Relaxed structures from a DFT study of the aqueous equilibrium [WO(O2)2(H2O)2] ⇌ [WO(O2)2(OH)(H2O)]⁻ + H⁺; ligand, in any protonation state: peroxide

They can include metastable forms and fragments. Learned potentials proposed many of the starting structures.

A dissolved species (4 H, 7 O and 1 W atoms, singlet), relaxed in B3LYP-D4 in a continuum of water:
12
pbc="F F F"
W 0.778 -0.013 0.419
O -0.331 1.14 1.558
O 0.314 0.042 2.298
O 1.112 -1.533 -0.78
O 1.332 -1.855 0.64
O 0.069 1.053 -1.313
O 2.253 0.852 0.347
O -1.354 -0.919 0.136
H -2.125 -0.347 0.283
H -0.885 1.035 -1.51
H -1.533 -1.43 -0.671
H 0.369 1.975 -1.406

A dissolved species (6 H, 8 O and 1 W atoms, singlet), relaxed in B3LYP-D4 in a continuum of water:
15
pbc="F F F"
W 0.351 -0.188 -0.895
O -1.5 -0.861 -0.331
O -2.518 0.1 0.009
O 0.383 -2.121 -1.181
O 1.709 -1.53 -1.274
O 1.9 0.926 -0.483
O -0.496 1.587 0.004
O -0.054 0.396 -2.455
O 0.684 -0.753 1.348
H -2.81 -0.215 0.886
H 2.749 0.464 -0.406
H -0.068 1.88 0.827
H -0.119 -0.913 1.872
H -1.45 1.379 0.207
H 1.238 -0.151 1.872

A dissolved species (2 H, 6 O and 1 W atoms, singlet), relaxed in B3LYP-D4 in a continuum of water:
9
pbc="F F F"
W -0.08 -0.587 0.079
O -0.724 -0.279 -1.724
O -1.366 -1.445 -1.091
O -0.386 0.049 1.889
O -1.126 -1.189 1.593
O 0.836 1.31 -0.12
O 1.33 -1.544 0.027
H 1.065 1.62 -1.017
H 0.45 2.064 0.365

A dissolved species (2 H, 6 O and 1 W atoms, singlet), relaxed in B3LYP-D4 in a continuum of water:
9
pbc="F F F"
W 0.332 -0.484 -0.128
O -1.438 -1.258 0.078
O -0.59 -2.028 -0.847
O 1.247 0.904 -1.133
O 1.397 -0.428 -1.745
O 1.356 -1.061 1.106
O -0.533 1.151 0.9
H -1.485 1.14 1.113
H -0.286 2.063 0.657

A dissolved species (6 H, 8 O and 1 W atoms, singlet), relaxed in B3LYP-D4 in a continuum of water:
15
pbc="F F F"
W -0.627 -0.054 -0.954
O -2.244 -0.677 1.457
O -1.655 -1.232 0.271
O 0.845 1.164 -1.501
O 2.199 0.686 -1.517
O -0.421 1.154 0.987
O -0.542 -1.272 -2.186
O 1.135 -1.104 0.085
O -1.85 1.065 -1.463
H -2.07 -1.379 2.111
H 2.681 1.448 -1.145
H 0.461 1.183 1.394
H -1.025 0.743 1.643
H 1.16 -1.06 1.056
H 1.953 -0.665 -0.238

A dissolved species (2 H, 6 O and 1 W atoms, singlet), relaxed in B3LYP-D4 in a continuum of water:
9
pbc="F F F"
W 0.337 -0.472 -0.137
O -1.451 -1.208 0.003
O -0.583 -2.008 -0.881
O 1.284 0.908 -1.122
O 1.445 -0.426 -1.725
O 1.306 -1.059 1.138
O -0.462 1.208 0.876
H -1.197 1.059 1.501
H -0.68 1.999 0.346

A dissolved species with 12 outer waters (28 H, 19 O and 1 W atoms, singlet), relaxed in B3LYP-D4 in a continuum of water:
48
pbc="F F F"
W 1.092 1.872 1.14
O 0.106 1.215 2.722
O 1.482 0.71 2.651
O 1.76 1.899 -0.716
O 2.648 1.175 0.208
O -0.716 2.571 0.398
O 1.643 3.388 1.718
O 0.148 -0.126 0.327
H -0.788 -0.196 0.572
H -1.015 2.246 -0.519
H 0.154 -0.271 -0.669
H -1.521 2.52 1.026
O -0.33 -3.156 -2.672
H -1.167 -3.416 -3.085
H -0.344 -3.572 -1.771
O 1.857 1.108 -3.408
H 1.982 1.385 -2.477
H 1.215 1.773 -3.76
O -2.172 -0.242 2.978
H -1.282 0.146 2.803
H -2.427 -0.69 2.156
O -0.554 -2.342 3.954
H -1.011 -3.129 4.289
H -1.262 -1.698 3.726
O -0.092 2.961 -4.053
H -0.7 2.622 -3.358
H -0.561 2.821 -4.89
O 4.25 1.189 -4.789
H 3.389 1.144 -4.308
H 4.23 0.435 -5.397
O -0.285 -4.274 -0.177
H -1.182 -4.428 0.155
H 0.13 -3.657 0.483
O -0.074 -0.502 -2.26
H 0.66 -0.13 -2.801
H -0.176 -1.465 -2.479
O 0.91 -2.555 1.564
H 0.743 -1.68 1.154
H 0.411 -2.527 2.411
O -1.498 1.773 -1.945
H -2.463 1.706 -2.006
H -1.144 0.86 -2.099
O -2.727 2.422 2.014
H -3.583 2.518 1.569
H -2.734 1.521 2.405
O 1.325 -1.117 5.614
H 0.637 -1.565 5.072
H 1.035 -1.244 6.529

A dissolved species with 12 outer waters (28 H, 19 O and 1 W atoms, singlet), relaxed in B3LYP-D4 in a continuum of water:
48
pbc="F F F"
W -0.112 -1.226 1.329
O -1.383 -0.26 2.49
O -0.74 -1.398 3.157
O 0.489 -2.56 0.02
O 0.517 -3.055 1.407
O -0.722 0.024 -0.262
O 1.333 -0.302 1.529
O -2.111 -2.157 0.759
H -2.787 -1.487 0.519
H -1.731 0.118 -0.358
H -2.111 -2.839 0.021
H -0.336 0.972 -0.302
O 0.644 3.585 1.863
H 1.516 3.113 1.958
H 0.838 4.532 1.925
O -2.137 -4 -1.132
H -3.007 -4.082 -1.552
H -1.505 -3.8 -1.869
O -0.305 -3.459 -3.076
H -0.671 -3.468 -3.973
H 0.04 -2.542 -2.946
O -3.298 0.171 -0.202
H -3.482 0.995 0.332
H -3.821 0.241 -1.015
O 2.938 -0.566 -0.981
H 2.521 -0.547 -0.099
H 2.181 -0.723 -1.594
O 2.978 2.236 -0.983
H 3.07 1.262 -1.088
H 2.007 2.372 -0.973
O 4.333 -2.975 -0.93
H 5.214 -2.796 -1.289
H 3.867 -2.108 -0.969
O -3.657 2.365 1.293
H -2.888 2.456 1.917
H -3.652 3.176 0.762
O 0.658 -0.926 -2.544
H 0.584 -0.295 -3.278
H 0.061 -0.584 -1.845
O -1.573 2.436 3.055
H -1.365 1.479 3.009
H -0.781 2.879 2.674
O 2.885 2.076 1.819
H 2.426 1.212 1.851
H 3.062 2.195 0.856
O 0.18 2.415 -0.52
H 0.256 2.932 0.326
H -0.425 2.915 -1.089

A dissolved species (1 H, 6 O and 1 W atoms, charge -1, singlet), relaxed in B3LYP-D4 in a continuum of water:
8
pbc="F F F"
W 0.028 -0.098 0.282
O 1.166 1.361 0.926
O 1.388 1.073 -0.506
O -1.904 -0.3 0.574
O -1.236 0.397 1.691
O -0.483 -0.497 -1.564
O 0.807 -1.534 0.81
H 0.233 -0.403 -2.212

A dissolved species (5 H, 8 O and 1 W atoms, charge -1, singlet), relaxed in B3LYP-D4 in a continuum of water:
14
pbc="F F F"
W 0.697 0.15 -0.343
O 0.42 -2.536 1.045
O 0.911 -1.185 1.188
O 1.319 1.988 0.01
O 1.768 1.075 1.043
O 1.955 -0.412 -1.38
O -0.436 1.122 -1.66
O -0.696 -1.198 -0.76
O -1.045 0.95 1.16
H -0.22 2.064 -1.734
H -0.245 -2.426 0.319
H -1.315 -0.961 -1.466
H -1.216 0.312 1.872
H -1.896 1.058 0.705

A dissolved species (5 H, 8 O and 1 W atoms, charge -1, singlet), relaxed in B3LYP-D4 in a continuum of water:
14
pbc="F F F"
W 0.772 0.272 -0.312
O 0.515 -2.452 0.973
O 0.993 -1.106 1.182
O 1.34 2.107 0.132
O 1.807 1.158 1.126
O 2.035 -0.27 -1.35
O -0.285 1.385 -1.581
O -0.563 -1.108 -0.88
O -1.032 0.915 1.142
H -0.807 0.844 -2.192
H -0.114 -2.303 0.215
H -1.499 -0.858 -0.838
H -1.341 0.193 1.714
H -1.821 1.225 0.667

A dissolved species (3 H, 7 O and 1 W atoms, charge -1, singlet), relaxed in B3LYP-D4 in a continuum of water:
11
pbc="F F F"
W 0.543 -0.31 0.552
O -0.326 -2.071 0.53
O 0.463 -1.839 -0.697
O -0.071 1.429 1.249
O -0.697 0.29 1.951
O 1.324 0.649 -0.975
O -1.529 0.127 -0.734
O 1.96 -0.624 1.481
H 1.476 1.595 -0.823
H -1.51 -0.316 -1.598
H -1.632 1.07 -0.938

A dissolved species (3 H, 7 O and 1 W atoms, charge -1, singlet), relaxed in B3LYP-D4 in a continuum of water:
11
pbc="F F F"
W -0.64 -0.595 -0.195
O 0.52 -1.592 1.057
O 0.735 -1.99 -0.349
O -0.362 -0.219 -2.102
O -1.031 0.907 -1.418
O -1.143 0.577 1.304
O 1.395 0.756 -0.109
O -2.096 -1.51 -0.206
H -0.5 1.258 1.554
H 1.871 0.707 0.736
H 1.252 1.702 -0.272

A dissolved species (1 H, 6 O and 1 W atoms, charge -1, singlet), relaxed in B3LYP-D4 in a continuum of water:
8
pbc="F F F"
W -0.243 -0.608 -0.158
O 0.853 -0.755 -1.827
O 0.145 -1.999 -1.439
O 0.471 1.227 -0.241
O -0.136 1.882 0.902
O 0.299 -1.216 1.388
O -1.979 -0.409 -0.179
H 0.59 1.879 1.555

A dissolved species (3 H, 7 O and 1 W atoms, charge -1, singlet), relaxed in B3LYP-D4 in a continuum of water:
11
pbc="F F F"
W -0.136 -0.671 -0.497
O -1.9 0.083 -1.075
O -2.733 0.632 -0.034
O 2.58 0.14 -0.019
O 1.653 -0.895 0.368
O 0.365 -0.809 -2.165
O -0.662 -2.198 0.159
O -0.209 1.019 0.547
H -2.057 1.1 0.515
H 2.789 0.557 0.836
H 0.31 1.043 1.367

A dissolved species (1 H, 6 O and 1 W atoms, charge -1, singlet), relaxed in B3LYP-D4 in a continuum of water:
8
pbc="F F F"
W -0.006 -0.528 0.608
O 1.355 -1.847 0.189
O 1.688 -0.542 -0.444
O -0.203 1.37 0.12
O -0.183 1.598 -1.303
O -0.029 -0.355 2.343
O -1.493 -1.237 0.025
H -1.129 1.54 -1.537

A dissolved species (3 H, 7 O and 1 W atoms, charge -1, singlet), relaxed in B3LYP-D4 in a continuum of water:
11
pbc="F F F"
W 0.408 0.418 -0.416
O -1.502 0.969 -0.78
O -2.408 1.05 0.334
O 2.014 -1.944 -0.369
O 2.039 -0.59 0.133
O 1.02 1.935 0.19
O 0.605 0.259 -2.149
O -0.468 -0.823 0.836
H -1.418 -0.643 0.952
H 1.802 -2.458 0.433
H -2.092 1.826 0.836

A dissolved species (5 H, 8 O and 1 W atoms, charge -1, singlet), relaxed in B3LYP-D4 in a continuum of water:
14
pbc="F F F"
W 0.312 0.711 0.209
O 1.906 1.668 -0.462
O 0.857 1.624 -1.465
O -0.893 -0.519 1.308
O -0.588 -1.932 1.331
O -1.484 0.5 -1.201
O 0.779 -1.064 -0.678
O 1.61 0.375 1.629
O -0.657 1.993 0.88
H -0.012 -2.006 0.522
H 0.391 -1.326 -1.525
H -2.122 -0.135 -0.83
H -1.287 0.183 -2.099
H 1.187 -0.07 2.38

A dissolved species with 12 outer waters (27 H, 19 O and 1 W atoms, charge -1, singlet), relaxed in B3LYP-D4 in a continuum of water:
47
pbc="F F F"
W 0.099 -0.85 0.472
O -1.347 -2.132 0.056
O -0.3 -2.171 -0.976
O 0.104 0.875 1.448
O -1.061 0.047 1.795
O 1.547 -0.133 -0.642
O -1.194 0.44 -0.977
O 1.052 -1.827 1.514
H 1.617 0.862 -0.635
H -1.149 0.154 -1.921
H -1.084 1.418 -0.95
O -0.977 -0.849 -3.389
H -0.927 -1.574 -2.735
H -0.025 -0.66 -3.56
O 1.662 2.556 -0.591
H 0.719 2.836 -0.561
H 2.015 2.941 -1.407
O 4.021 -1.089 0.019
H 4.65 -0.558 -0.492
H 3.131 -0.745 -0.242
O -3.818 -1.51 -1.067
H -3.704 -1.587 -2.027
H -2.923 -1.683 -0.696
O 4.24 -0.544 2.768
H 3.427 -0.051 3.01
H 4.157 -0.715 1.803
O -4.695 1.036 -0.475
H -4.362 0.134 -0.708
H -4.685 1.528 -1.31
O -2.877 2.178 1.268
H -3.55 1.793 0.655
H -2.33 1.408 1.524
O -1.066 3.141 -0.512
H -1.495 3.73 -1.149
H -1.752 2.932 0.179
O 1.912 0.85 3.55
H 2.079 1.762 3.833
H 1.305 0.925 2.778
O 1.768 -0.486 -3.361
H 2.127 0.355 -3.681
H 1.724 -0.385 -2.379
O -0.422 -0.516 4.527
H -0.777 -0.424 3.62
H 0.45 -0.081 4.451
O 1.107 -4.559 -0.619
H 0.61 -3.723 -0.759
H 0.999 -5.046 -1.449

A dissolved species with 12 outer waters (27 H, 19 O and 1 W atoms, charge -1, singlet), relaxed in B3LYP-D4 in a continuum of water:
47
pbc="F F F"
W 0.286 -0.367 0.854
O -0.447 -2.192 0.704
O 0.251 -1.802 -0.53
O -0.323 1.213 1.871
O -0.824 -0.046 2.443
O 0.976 0.809 -0.535
O -1.744 0.145 -0.181
O 1.788 -0.725 1.648
H 0.936 1.786 -0.371
H -1.816 -0.249 -1.082
H -1.839 1.127 -0.302
O -3.643 0.128 2.708
H -2.681 0.063 2.548
H -4.057 -0.281 1.915
O 2.769 -2.777 -1.375
H 2.798 -2.246 -2.203
H 1.92 -2.516 -0.964
O -2.979 -3.006 -0.127
H -2.897 -3.077 -1.091
H -2.098 -2.685 0.171
O -4.845 -1.083 0.481
H -4.175 -1.764 0.222
H -4.838 -0.442 -0.246
O 1.708 3.036 2.494
H 0.996 2.371 2.578
H 2.509 2.487 2.321
O 3.776 1.244 1.956
H 3.161 0.493 1.811
H 4.181 1.4 1.089
O 0.771 3.468 -0.021
H 1.279 4.107 -0.543
H 1.166 3.467 0.891
O 1.823 -2.472 3.887
H 1.818 -1.878 3.108
H 2.43 -3.186 3.641
O 2.755 -1.24 -3.729
H 3.554 -0.696 -3.793
H 2.021 -0.594 -3.58
O -1.55 -1.191 -2.599
H -0.903 -0.571 -3.003
H -0.979 -1.716 -2.003
O -1.909 2.834 -0.432
H -2.156 3.135 -1.319
H -0.983 3.143 -0.304
O 0.638 0.431 -3.18
H 0.616 1.297 -3.615
H 0.761 0.617 -2.211
